Relaxed surfaces of WTiO4 (P21/c)

Miller indices refer to the conventional cell with roughly a = 11.4 Å, b = 4.7 Å, c = 5.6 Å, beta = 121.1°. A slab's termination, or an adsorbate's site, needn't be the most stable one. Unless it was free, the lattice is the bulk crystal's, which may come from another functional.

A (011) slab (64 O, 16 Ti and 16 W atoms), relaxed in r2SCAN+rVV10:
96
Lattice="7.3387 0 0 2.7246 10.4957 0 0 0 27.9015" pbc="T T F"
O 3.847 7.788 7.233
O 4.911 5.123 7.525
O 6.143 2.47 7.589
O 2.78 10.365 7.575
Ti 6.757 1.135 8.646
Ti 5.53 3.842 8.606
O 7.439 4.648 8.709
O 2.431 5.682 8.728
W 4.2 6.555 8.682
O 4.855 0.308 8.79
O 1.353 1.959 8.84
O 3.609 3.006 8.848
O 6.071 7.209 8.796
W 3.464 8.94 8.755
O 5.268 9.786 8.84
W 7.961 6.596 8.916
O 8.95 8.329 8.872
Ti 1.803 3.761 9.131
W 7.05 8.914 9.138
Ti 3.137 1.213 9.229
O 4.901 5.179 10.113
O 6.117 2.491 10.182
O 2.809 10.325 10.19
O 3.899 7.708 10.307
O 8.072 6.455 10.759
O 1.802 3.802 10.946
O 3.088 1.135 11.018
O 7.072 8.934 10.973
Ti 6.084 2.431 11.98
W 4.88 5.223 12.037
Ti 2.794 10.362 12.035
O 5.565 0.59 12.214
O 0.57 1.691 12.234
O 4.254 3.292 12.19
O 6.718 4.365 12.162
O 2.991 5.841 12.192
O 5.879 6.946 12.249
W 3.989 7.573 12.229
W 8.494 5.207 12.293
O 9.486 8.441 12.274
O 4.599 9.517 12.296
Ti 2.48 2.495 12.4
W 7.716 7.573 12.381
Ti 6.409 10.311 12.548
O 3.055 1.179 13.613
O 1.81 3.828 13.634
O 7.048 8.981 13.655
O 8.16 6.341 13.878
O 4.951 5.114 14.024
O 6.062 2.474 14.247
O 3.962 7.627 14.267
O 2.716 10.276 14.289
Ti 6.701 1.144 15.354
W 5.394 3.882 15.521
Ti 3.292 8.959 15.502
O 1.172 1.938 15.606
O 3.624 3.014 15.627
W 4.616 6.248 15.608
O 4.821 0.368 15.687
W 1.782 3.882 15.673
O 7.232 4.509 15.653
O 2.78 5.613 15.71
O 6.392 7.09 15.74
O 8.856 8.163 15.711
O 5.201 9.763 15.667
Ti 2.977 1.093 15.866
W 8.23 6.231 15.865
Ti 7.026 9.023 15.921
O 6.039 2.52 16.929
O 2.684 10.319 16.884
O 3.97 7.653 16.956
O 5.038 4.999 17.142
O 1.873 3.747 17.595
O 2.962 1.13 17.712
O 6.993 8.964 17.719
O 8.209 6.276 17.789
Ti 9.974 10.242 18.673
W 6.06 2.541 18.764
Ti 3.969 7.694 18.771
O 4.16 3.125 19.03
W 5.149 4.859 18.986
O 5.53 0.651 19.111
O 0.503 1.668 19.062
W 2.308 2.514 19.147
O 7.039 4.245 19.105
O 9.501 8.449 19.054
O 4.418 9.495 19.061
W 1.572 4.899 19.22
O 3.34 5.772 19.173
O 5.671 6.807 19.192
Ti 7.58 7.613 19.295
Ti 6.353 10.32 19.256
O 2.991 1.09 20.327
O 6.967 8.985 20.312
O 8.199 6.332 20.376
O 1.925 3.666 20.668

A (100) slab (32 O, 8 Ti and 8 W atoms), relaxed in r2SCAN+rVV10:
48
Lattice="4.769 0 0 0 5.5779 0 0 0 33.1735" pbc="T T F"
O 1.324 0.447 7.453
O 1.061 3.236 7.453
Ti 0.17 1.895 8.156
Ti 2.214 4.684 8.156
O 3.776 0.03 8.816
O 3.377 2.819 8.816
O 0.945 1.71 9.86
O 1.44 4.499 9.86
W 4.758 0.053 10.59
W 2.395 2.842 10.59
O 3.436 1.282 11.208
O 3.717 4.071 11.208
O 1.046 0.506 12.243
O 1.339 3.295 12.243
W 2.421 1.745 12.851
W 4.732 4.534 12.851
O 3.319 0.088 13.629
O 3.835 2.877 13.629
O 1.463 1.711 14.637
O 0.921 4.5 14.637
Ti 2.315 0.047 15.39
Ti 0.07 2.835 15.39
O 3.871 1.297 16.075
O 3.283 4.086 16.075
O 1.486 0.013 17.098
O 0.898 2.802 17.098
Ti 4.699 1.264 17.783
Ti 2.454 4.053 17.783
O 3.306 2.388 18.536
O 3.848 5.177 18.536
O 0.934 1.222 19.545
O 1.45 4.011 19.545
W 2.348 2.355 20.322
W 0.037 5.144 20.322
O 3.43 0.805 20.931
O 3.723 3.594 20.931
O 1.052 0.028 21.965
O 1.333 2.817 21.965
W 2.374 1.257 22.584
W 0.01 4.046 22.584
O 3.824 2.39 23.314
O 3.329 5.179 23.314
O 1.392 1.281 24.358
O 0.993 4.07 24.358
Ti 4.599 2.205 25.017
Ti 2.555 4.994 25.017
O 3.708 0.863 25.72
O 3.445 3.652 25.72

A (11-1) slab (64 O, 16 Ti and 16 W atoms), relaxed in r2SCAN+rVV10:
96
Lattice="7.3387 0 0 -0.3745 9.7314 0 0 0 30.053" pbc="T T F"
O 4.742 6.618 7.519
O 6.004 8.889 7.747
O 2.24 7.629 8.2
W 0.239 8.208 8.241
W 4.066 8.19 8.267
O 6.096 4.08 8.394
O 0.035 6.383 8.519
Ti 5.459 5.616 8.971
O 4.19 0.046 9.178
O 3.617 5.011 9.321
Ti 1.896 5.893 9.325
O 0.066 1.728 9.356
O 1.321 4.106 9.73
O 0.719 9.042 9.814
Ti 6.755 3.281 9.925
O 4.857 7.569 9.893
O 4.862 2.63 10.307
Ti 3.07 3.499 10.379
O 2.511 1.648 10.697
O 6.087 5.124 10.772
W 4.335 0.825 11.009
W 0.698 0.88 11.003
O 1.831 6.565 10.991
O 6.22 0.241 11.196
O 2.976 8.913 11.56
W 4.87 8.307 11.713
W 1.141 8.354 11.733
O 0.08 2.616 11.811
O 6.723 7.516 11.982
O 3.053 4.12 12.056
O 4.26 6.52 12.456
Ti 6.074 5.683 12.579
O 1.163 0.221 12.84
O 4.324 1.581 12.872
Ti 2.485 5.815 12.909
O 0.562 5.072 13.01
O 5.569 4.033 13.366
O 1.761 7.532 13.486
Ti 0.07 3.324 13.566
O 4.976 8.887 13.556
Ti 3.715 3.27 13.854
O 1.863 2.581 14.021
O 6.766 1.579 14.39
O 3.06 5.001 14.457
W 4.988 0.769 14.643
O 6.063 6.484 14.618
W 1.265 0.761 14.705
O 3.158 0.166 14.843
O -0.111 8.849 15.21
W 1.782 8.255 15.348
O 4.323 2.532 15.435
W 5.397 8.247 15.41
O -0.013 4.014 15.596
O 3.62 7.437 15.663
O 1.184 6.434 16.032
Ti 6.67 5.746 16.199
O 5.41 0.129 16.497
Ti 2.976 5.692 16.487
O 1.285 1.483 16.567
O 4.817 4.983 16.687
O 2.485 3.943 17.043
Ti 0.562 3.201 17.144
O 6.062 7.434 17.181
O 1.884 8.795 17.213
Ti 4.312 3.333 17.474
O 6.126 2.496 17.597
O -0.006 4.895 17.997
O 3.663 1.5 18.071
O 2.967 6.4 18.242
W 1.906 0.661 18.32
W 5.516 0.709 18.341
O 0.071 0.103 18.493
O 4.166 8.775 18.858
W 2.349 8.136 19.05
W 6.051 8.191 19.044
O 1.216 2.451 19.062
O 4.298 3.892 19.281
O 0.536 7.367 19.356
Ti -0.023 5.517 19.674
O 5.524 6.386 19.746
Ti 3.63 5.735 20.128
O 5.529 1.447 20.16
O 1.953 9.705 20.239
O 1.726 4.91 20.323
Ti 1.151 3.123 20.728
O 6.769 4.005 20.732
O 2.981 7.288 20.697
O 6.196 8.969 20.875
Ti 4.926 3.4 21.082
O 3.012 2.633 21.534
O 4.289 4.936 21.659
W 2.808 0.808 21.812
W 6.32 0.826 21.786
O 0.807 1.386 21.853
O 4.381 0.126 22.306
O 5.643 2.397 22.534

A (010) slab (48 O, 12 Ti and 12 W atoms), relaxed in r2SCAN+rVV10:
72
Lattice="5.5779 0 0 -0.4927 9.7261 0 0 0 28.777" pbc="T T F"
O 2.115 9.702 7.024
O 2.036 2.852 7.535
O 4.319 7.64 7.467
O 0.404 5.288 7.58
W 2.941 8.548 8.331
W 2.233 1.215 8.418
Ti 0.748 3.817 8.575
Ti 4.68 6.127 8.579
O 0.525 1.812 9.188
O 4.538 4.316 9.336
O 2.828 6.82 9.309
O 1.279 9.197 9.33
O 4.074 9.176 9.707
O 3.362 1.869 9.779
O 0.139 6.827 9.912
O 1.802 4.375 9.956
W 5.026 1.113 10.727
W 0.1 8.642 10.817
Ti 3.502 3.706 10.917
Ti 1.834 6.115 10.884
O 5.071 2.922 11.672
O 3.392 5.414 11.714
O 1.758 7.892 11.716
O 1.05 0.577 11.8
O 3.83 0.577 12.13
O 4.559 7.871 12.234
O 2.273 2.954 12.278
O 0.593 5.424 12.307
W 2.269 1.156 13.221
Ti 0.667 3.692 13.176
W 2.914 8.654 13.157
Ti 4.626 6.105 13.291
O 0.608 1.931 14.125
O 4.63 4.373 14.094
O 2.943 6.85 14.095
O 1.333 9.228 14.232
O 4.122 9.228 14.545
O 3.397 1.931 14.652
O 1.841 4.373 14.683
O 0.154 6.85 14.682
Ti 1.837 6.105 15.486
W 5.058 1.156 15.556
Ti 3.456 3.692 15.601
W 0.125 8.654 15.62
O 5.062 2.954 16.499
O 3.382 5.424 16.47
O 1.77 7.871 16.543
O 1.041 0.577 16.647
O 3.839 0.577 16.977
O 2.282 2.922 17.105
O 0.603 5.414 17.063
O 4.547 7.892 17.061
Ti 0.713 3.706 17.86
Ti 4.623 6.115 17.893
W 2.889 8.642 17.96
W 2.237 1.113 18.05
O 4.59 4.375 18.821
O 2.928 6.827 18.865
O 0.573 1.869 18.998
O 1.285 9.176 19.07
O 1.749 4.316 19.441
O 4.068 9.197 19.447
O 0.039 6.82 19.468
O 3.314 1.812 19.589
Ti 3.537 3.817 20.202
Ti 1.891 6.127 20.198
W 5.022 1.215 20.359
W 0.152 8.548 20.446
O 4.825 2.852 21.242
O 3.193 5.288 21.197
O 1.53 7.64 21.31
O 4.904 9.702 21.753
